Relaxed crystal structures

RbAlSe2 (I-42d), relaxed in r2SCAN:
{"group": "I-42d", "cell": {"a": 7.394, "c": 8.835}, "sites": [["Rb", "4a", 0, 0, 0], ["Al", "4b", 0, 0, 0.5], ["Se", "8d", 0.3565, 0.25, 0.125]]}

RbAlTe2 (C2/c), relaxed in r2SCAN:
{"group": "C2/c", "cell": {"a": 8.504, "b": 12.642, "c": 6.574, "beta": 116.89}, "sites": [["Rb", "4e", 0, 0.3672, 0.25], ["Al", "4e", 0, 0.9958, 0.25], ["Te", "8f", 0.1925, 0.114, 0.12]]}

RbGaSe2 (C2/c), relaxed in r2SCAN:
{"group": "C2/c", "cell": {"a": 7.878, "b": 11.85, "c": 6.175, "beta": 116.19}, "sites": [["Rb", "4e", 0, 0.3637, 0.25], ["Ga", "4e", 0, 0.995, 0.25], ["Se", "8f", 0.1886, 0.1098, 0.1143]]}

RbGaSe2 (C2), relaxed in r2SCAN:
{"group": "C2", "cell": {"a": 11.051, "b": 10.961, "c": 8.486, "beta": 109.06}, "sites": [["Rb", "4c", 0.0773, 0, 0.2856], ["Rb", "4c", 0.1885, 0.2617, 0.7304], ["Ga", "4c", 0.0747, 0.6362, 0.82], ["Ga", "4c", 0.1648, 0.3886, 0.1557], ["Se", "2a", 0, 0.2503, 0], ["Se", "2a", 0, 0.7663, 0], ["Se", "4c", 0.1002, 0.5092, 0.3519], ["Se", "4c", 0.1609, 0.7745, 0.6559], ["Se", "4c", 0.2482, 0.0137, 0.0152]]}

RbGaSe2 (C2/m), relaxed in r2SCAN:
{"group": "C2/m", "cell": {"a": 14.439, "b": 6.108, "c": 7.252, "beta": 122.57}, "sites": [["Rb", "4i", 0.188, 0.5, 0.637], ["Ga", "4g", 0, 0.2475, 0], ["Se", "4i", 0.0482, 0, 0.2975], ["Se", "4i", 0.1463, 0.5, 0.0781]]}
